Relaxed structures: bilayer CoSe

The layers stand free in vacuum.

One layer alone (2 Co and 2 Se atoms), relaxed in r2SCAN+rVV10:
4
Lattice="3.7025 0 0 0 3.7025 0 0 0 22.68" pbc="T T F"
Se 1.851 0 12.621
Co 0 0 13.953
Co 1.851 1.851 13.953
Se 0 1.851 15.285
